Relaxed surfaces of CaSr7Cr8O32 (P1)

Miller indices refer to the conventional cell with roughly a = 8.6 Å, b = 10.0 Å, c = 10.0 Å, alpha = 84.7°, beta = 113.7°, gamma = 66.3°. A slab's termination, or an adsorbate's site, needn't be the most stable one. Unless it was free, the lattice is the bulk crystal's, which may come from another functional.

A (111) slab (3 Ca, 24 Cr, 96 O and 21 Sr atoms), relaxed in r2SCAN with the first 72 atoms held:
144
Lattice="10.1713 0 0 -2.0355 13.2786 0 0 0 31.4418" pbc="T T F"
O 5.73 7.782 11.925
O 6.839 1.207 12.028
O 1.167 4.509 12.001
O 0.155 11.139 11.993
Cr 2.145 5.735 12.482
Cr 1.118 12.366 12.506
Sr 2.464 2.344 12.638
Sr 1.474 8.99 12.645
O 8.588 3.515 12.728
O 7.555 10.232 12.726
O 3.572 5.055 12.956
O 2.532 11.681 12.999
O 6.45 5.08 13.378
O 5.348 11.672 13.357
O 1.462 6.605 13.678
O 0.412 13.239 13.69
Sr 7.534 7.849 13.782
Ca 8.554 1.293 13.862
Cr 7.871 4.416 13.884
Cr 6.8 11.115 13.875
O 4.321 2.345 14.428
O 8.827 5.656 14.379
O 7.688 12.419 14.351
O 3.27 8.991 14.483
O 0.616 2.014 14.616
O -0.263 8.607 14.695
O 6.386 0.659 14.884
O 5.312 7.285 14.938
O 7.558 3.362 15.093
O 6.518 10.074 15.106
O 2.102 4.128 15.261
Sr 4.615 4.767 15.348
O 1.096 10.816 15.325
Sr 3.61 11.405 15.359
Cr 5.079 1.394 15.53
Cr 4.001 8.012 15.583
Cr 1.107 2.983 15.862
Cr 0.157 9.626 15.93
Sr 0.511 6.284 16.046
Sr -0.514 12.889 16.032
O 4.102 0.196 16.057
O 3.025 6.792 16.051
O 8.764 1.041 16.306
O 7.769 7.672 16.341
O -0.141 3.781 16.537
O -1.147 10.382 16.548
O 5.469 2.364 16.812
O 4.385 8.942 16.892
O 1.877 2.022 16.951
O 6.473 5.38 17.019
O 5.449 12.027 17.027
O 0.95 8.725 17.054
Cr 7.436 6.606 17.531
Cr 6.427 13.254 17.508
Sr 7.792 3.23 17.671
Sr 6.746 9.863 17.663
O 3.702 4.472 17.751
O 2.699 11.034 17.754
O 8.85 5.921 18.024
O 7.855 12.573 17.982
O 1.494 5.912 18.383
O 0.561 12.599 18.404
O 7.779 0.845 18.704
O 6.73 7.479 18.716
Sr 3.681 2.089 18.808
Cr 2.946 5.355 18.901
Ca 2.665 8.812 18.888
Cr 1.982 11.935 18.91
O 3.834 6.66 19.377
O 2.938 13.175 19.405
O 9.588 3.232 19.509
O 8.603 9.863 19.454
O 3.175 2.625 7.731
O 2.131 9.13 7.729
O 1.032 4.144 8.346
O 0.166 10.914 8.388
Cr 2.47 3.579 8.844
Cr 1.548 10.168 8.84
Sr 3.258 0.358 8.9
Ca 2.251 7.106 9.06
O 2.611 11.391 9.223
O 3.406 4.904 9.267
O 8.353 8.241 9.294
O 9.313 1.578 9.389
O 4.473 7.686 9.617
O 5.608 0.984 9.714
O 0.096 6.425 9.773
O -0.99 13.035 9.867
O 2.191 2.573 10.125
O 1.229 9.193 10.13
O 6.978 3.285 10.25
O 5.958 9.891 10.212
Sr 9.492 3.898 10.32
Sr 8.478 10.541 10.326
Cr 8.928 7.182 10.365
Cr 9.875 0.508 10.458
O 7.846 5.976 10.676
O 6.771 12.562 10.717
Cr 4.981 8.72 10.798
Cr 6.058 2.075 10.866
Sr 5.355 5.347 10.978
Sr 4.341 12.009 11.022
O 3.487 0.161 11.327
O 2.449 6.831 11.313
O 4.748 2.844 11.482
O 3.72 9.517 11.471
O -0.915 8.019 11.76
O 0.022 1.312 11.871
O 4.94 9.635 19.639
O 6.081 2.967 19.673
O 0.487 8.187 19.926
O 1.442 1.526 19.969
O 2.667 4.311 20.126
O 1.675 10.879 20.114
Sr -0.207 5.679 20.381
Sr -1.239 12.308 20.36
Cr 0.159 2.296 20.64
Cr -0.816 8.938 20.586
O 6.482 11.658 20.557
O 7.524 5.035 20.657
Cr 6.446 3.851 21.028
Sr 5.787 7.133 21.041
Cr 5.401 10.492 20.983
Sr 6.823 0.515 21.071
O 8.394 7.728 21.132
O 9.363 1.092 21.194
O 3.936 1.856 21.346
O 2.878 8.518 21.313
O 5.13 4.659 21.592
O 4.138 11.309 21.643
O 0.628 3.329 21.829
O -0.378 9.976 21.785
O 6.021 9.439 22.037
O 7.01 2.816 22.13
O 1.49 6.306 22.198
O 0.471 12.93 22.176
Cr 3.584 0.847 22.601
Sr 2.919 4.105 22.561
Cr 2.575 7.508 22.58
Sr 1.902 10.751 22.566
O 4.95 0.057 23.038
O 3.96 6.728 22.98
O 3.016 1.825 23.767
O 2.039 8.484 23.763

A (-111) slab (3 Ca, 24 Cr, 96 O and 21 Sr atoms), relaxed in r2SCAN with the first 72 atoms held:
144
Lattice="10.2132 0 0 2.2012 13.2522 0 0 0 31.5083" pbc="T T F"
O 8.806 0.258 11.99
O 11.854 10.467 11.969
O 4.208 3.563 12.062
O 9.791 6.853 12.082
O 5.318 10.197 12.067
Cr 7.822 1.445 12.558
Cr 8.853 8.09 12.621
Sr 8.456 4.714 12.734
Sr 9.577 11.369 12.722
O 3.491 12.583 12.715
O 2.439 5.944 12.776
O 6.413 0.723 13.042
O 7.439 7.43 13.167
O 3.443 0.822 13.493
O 4.609 7.387 13.574
O 8.506 2.291 13.773
O 9.602 8.958 13.778
Cr 1.998 0.151 13.937
Sr 2.38 3.538 13.872
Sr 3.492 10.159 13.861
Cr 3.144 6.757 14.003
O 1.045 1.378 14.466
O 2.2 8.008 14.5
O 7.75 11.328 14.533
O 6.639 4.847 14.632
O 10.245 4.377 14.693
O 11.384 10.987 14.72
O 4.656 3.004 14.982
O 5.746 9.553 14.979
O 4.47 12.307 15.118
O 3.354 5.65 15.182
Sr 5.285 0.516 15.436
O 8.849 6.531 15.425
Ca 6.479 7.21 15.427
O 9.984 13.14 15.406
Cr 7.009 10.356 15.629
Cr 5.908 3.798 15.672
Cr 9.836 5.346 15.965
Cr 10.958 11.961 15.977
Sr 10.529 8.595 16.146
Sr 9.418 1.969 16.174
O 6.929 2.629 16.192
O 8.004 9.183 16.18
O 2.079 3.334 16.441
O 3.252 9.995 16.426
O 11.134 6.106 16.59
O 12.244 12.731 16.622
O 6.566 11.313 16.896
O 5.433 4.658 16.984
O 4.587 7.701 17.005
O 3.37 1.044 17.097
O 9.11 4.388 17.082
O 10.202 11.006 17.077
Cr 2.432 2.281 17.637
Cr 3.602 8.888 17.574
Sr 3.156 5.559 17.737
O 7.284 6.773 17.73
Sr 4.237 12.156 17.749
O 6.232 0.135 17.791
O 2.194 8.166 18.057
O 1.018 1.62 18.182
O 9.437 8.265 18.509
O 8.401 1.577 18.589
O 3.181 3.148 18.793
O 4.286 9.733 18.788
Sr 7.285 4.35 18.876
Sr 8.374 10.981 18.887
Cr 6.937 0.948 19.018
Cr 7.992 7.594 18.952
O 5.993 2.198 19.515
O 1.329 5.519 19.548
O 7.039 8.821 19.481
O 7.884 5.009 7.744
O 9.105 11.626 7.724
O 9.801 6.765 8.573
O 11.067 13.226 8.719
Cr 8.414 5.966 8.944
Sr 7.731 2.734 8.98
Sr 8.801 9.354 8.983
Cr 9.598 12.545 8.968
O 6.345 0.551 9.296
O 7.323 7.151 9.348
O 1.628 4.029 9.462
O 2.7 10.818 9.597
O 5.411 3.463 9.734
O 6.479 10.1 9.713
O 9.968 2.143 9.889
O 11.066 8.868 9.901
O 8.702 4.927 10.188
O 9.692 11.487 10.218
O 5.045 12.33 10.348
O 3.996 5.71 10.359
Sr 1.487 6.372 10.439
Cr 1.043 2.952 10.514
Ca 2.669 13.046 10.478
Cr 2.103 9.69 10.591
O 2.12 1.755 10.872
Cr 4.947 4.498 10.924
Cr 6.02 11.133 10.906
O 3.203 8.518 10.969
Sr 4.57 1.128 11.11
Sr 5.637 7.767 11.183
O 7.471 2.553 11.415
O 8.497 9.14 11.43
O 7.311 11.914 11.545
O 6.236 5.265 11.584
O 0.636 3.771 11.891
O 2.469 12.284 19.672
O 4.883 5.267 19.762
O 5.938 11.937 19.754
O 9.555 3.766 20.011
O 10.67 10.477 19.994
O 8.26 6.493 20.126
O 9.338 13.088 20.188
Ca 10.229 1.436 20.361
Sr 11.254 7.992 20.436
Cr 10.819 4.573 20.68
Cr 11.925 11.251 20.724
O 2.287 0.734 20.786
O 3.438 7.314 20.77
Cr 4.524 6.132 21.127
Cr 5.569 12.792 21.127
Sr 4.134 2.798 21.168
O 1.591 3.389 21.234
Sr 5.208 9.431 21.178
O 2.693 10.037 21.232
O 7.044 4.122 21.407
O 8.079 10.731 21.416
O 4.693 0.325 21.711
O 5.842 6.934 21.696
O 10.343 5.597 21.87
O 11.402 12.148 21.98
O 8.548 1.898 22.052
O 3.967 5.084 22.223
O 9.512 8.527 22.223
O 5.011 11.736 22.211
Cr 7.487 3.062 22.59
Sr 8.068 6.338 22.601
Sr 9.143 12.981 22.63
Cr 8.441 9.722 22.667
O 6.154 2.238 23.083
O 7.076 8.933 23.115
O 8.11 4.001 23.756
O 9.019 10.693 23.831

A (100) slab (2 Ca, 16 Cr, 64 O and 14 Sr atoms), relaxed in r2SCAN with the first 36 atoms held:
96
Lattice="9.9172 0 0 0.9082 9.9651 0 0 0 28.8424" pbc="T T F"
Cr 9.996 3.721 12.348
Cr 5.416 8.644 12.345
Sr 2.304 1.208 12.54
Sr 7.724 6.154 12.538
O 1.55 9.213 12.64
O 1.676 3.803 12.727
O 5.891 4.272 12.69
O 7.016 8.654 12.72
Sr 8.159 0.264 12.851
Ca 3.648 5.351 12.9
Cr 5.842 2.671 13.077
Cr 1.409 7.629 13.053
O 4.33 2.343 13.621
O 9.038 4.13 13.602
O 9.78 7.405 13.574
O 4.498 9.134 13.598
O 6.89 2.289 14.274
O 2.435 7.215 14.256
O 9.708 1.381 14.579
O 5.167 6.345 14.568
O 3.153 4.501 15.175
O 7.747 6.122 15.212
O 2.35 1.14 15.26
O 8.564 9.477 15.254
Cr 0.801 0.942 15.784
Cr 6.203 5.924 15.759
Sr 8.454 3.375 16.009
Sr 3.967 8.377 15.995
O 0.627 4.886 16.062
O 6.043 9.888 16.124
O 6.048 4.349 16.196
O 1.548 9.323 16.187
Sr 4.393 2.4 16.284
Sr 9.791 7.373 16.284
Cr 2.22 4.905 16.454
Cr 7.634 9.872 16.535
O 0.917 0.362 7.697
O 6.338 5.352 7.718
O 9.57 8.221 8.331
O 4.173 3.269 8.352
O 8.917 4.956 8.421
O 4.404 9.946 8.399
Cr 7.343 4.716 8.814
Cr 2.834 9.693 8.792
O 7.182 3.06 8.993
O 2.68 8.032 8.974
O 1.642 3.695 9.147
O 7.045 8.646 9.143
Sr 9.614 2.127 9.188
Sr 5.086 7.086 9.219
Sr 5.424 1.261 9.467
Sr 0.93 6.249 9.471
Cr 3.238 3.699 9.583
Cr 8.643 8.692 9.552
O 8.045 0.303 10.001
O 3.571 5.247 10.095
O 1.534 0.537 10.173
O 6.953 5.529 10.197
O 3.569 2.624 10.78
O 9.004 7.686 10.802
O 5.103 9.686 11.142
O 9.621 4.777 11.173
O 6.263 1.72 11.814
O 9.693 2.177 11.81
O 1.817 6.645 11.815
O 5.033 7.106 11.844
O 0.435 1.923 17.038
O 2.569 6.419 17.045
O 5.857 6.916 17.009
O 7.097 1.413 17.131
O 2.535 3.795 17.6
O 7.942 8.737 17.651
O 3.132 0.844 18.027
O 8.548 5.796 18.018
O 5.234 3.013 18.598
O 10.59 8.006 18.632
O 8.578 3.259 18.922
O 4.218 8.288 18.977
Cr 8.921 4.844 19.308
Cr 4.499 9.898 19.319
Sr 1.268 2.284 19.372
Sr 6.706 7.288 19.369
Ca 7.018 1.616 19.535
O 5.206 0.063 19.643
Sr 2.548 6.496 19.638
O 0.613 4.879 19.681
O 9.269 0.527 19.805
O 4.966 5.464 19.829
Cr 4.831 3.805 19.991
Cr 10.167 8.821 20.011
O 3.271 3.521 20.389
O 2.683 0.435 20.543
O 8.019 5.361 20.525
O 8.661 8.405 20.467
O 5.877 3.163 21.051
O 1.347 8.294 21.08

A (011) slab (2 Ca, 16 Cr, 64 O and 14 Sr atoms), relaxed in r2SCAN with the first 44 atoms held:
96
Lattice="8.5606 0 0 -0.5424 10.7784 0 0 0 30.0474" pbc="T T F"
O 1.1 1.76 12.06
O 5.058 7.146 12.111
O 3.75 0.584 12.444
Sr 1.334 4.381 12.506
O 7.702 5.973 12.525
Sr 5.345 9.772 12.523
Cr 8.126 1.583 12.582
Cr 3.502 7.011 12.591
O 7.646 3.083 13.009
O 3.029 8.516 13.015
O 3.355 3.069 13.451
O 7.411 8.521 13.454
Cr 3.776 1.525 13.786
Cr 7.806 6.982 13.824
O 8.096 0.532 13.855
Sr 5.588 4.339 13.892
O 3.427 5.947 13.855
Ca 1.027 9.633 13.957
O 5.326 1.601 14.306
O 0.805 7.061 14.305
O 2.778 0.828 14.898
O 6.832 6.36 14.991
O 1.067 4.176 15.057
O 5.078 9.552 15.059
O 2.537 8.861 15.747
O 7.104 3.474 15.786
Sr 6.866 0.758 16.191
Cr 0.109 3.559 16.238
Sr 2.302 6.154 16.217
Cr 4.095 8.958 16.23
O -0.021 9.946 16.166
O 4.546 4.63 16.315
O 0.535 2.034 16.632
O 4.519 7.441 16.647
O 4.837 2.059 17.135
O 0.258 7.418 17.124
Sr 2.562 0.782 17.52
O 0.223 4.586 17.521
Sr 6.553 6.144 17.539
Cr -0.162 8.951 17.478
O 4.188 9.996 17.51
Cr 4.396 3.565 17.574
O 6.827 8.897 17.915
O 2.817 3.45 17.973
O 5.237 10.014 7.732
O 1.2 4.65 7.752
O 7.259 3.779 8.354
O 2.723 9.188 8.365
Cr 0.258 3.866 8.824
Cr 4.291 9.257 8.818
Sr 6.954 1.128 8.933
Sr 2.408 6.535 8.906
O 4.403 4.922 9.035
O 0.736 2.305 9.076
O 4.749 7.692 9.085
O -0.127 10.307 9.134
O 4.754 2.228 9.379
O 0.247 7.627 9.482
Cr 4.396 3.674 10.093
Sr 2.579 0.811 10.159
O 0.288 4.766 10.215
Sr 6.586 6.211 10.178
Cr -0.154 9.06 10.195
O 4.353 10.173 10.195
O 2.901 3.477 10.703
O 6.892 8.826 10.742
O 5.466 4.091 11.277
O 7.142 0.983 11.408
O 2.551 6.418 11.392
O 0.865 9.489 11.419
O 0.785 9.564 18.677
O 6.997 1.063 18.791
O 5.33 4.13 18.806
O 2.485 6.432 18.847
O 5.04 7.141 19.344
O 0.973 1.766 19.382
O 7.75 5.879 19.708
O 3.615 0.398 19.831
Sr 1.318 4.356 19.911
Sr 5.343 9.726 19.891
Cr 8.037 1.522 19.982
Cr 3.578 6.862 20.007
O 7.597 2.96 20.675
O 3.172 8.284 20.747
O 3.212 2.885 20.942
O 8.067 0.272 21.04
O 3.658 5.6 21.041
O 7.186 8.219 20.998
Ca 5.448 3.92 21.121
Cr 3.651 1.314 21.211
Cr 7.633 6.632 21.169
Sr 0.955 9.395 21.161
O 5.209 1.404 21.691
O 0.59 6.656 21.765
O 6.605 5.741 22.077
O 2.693 0.554 22.284
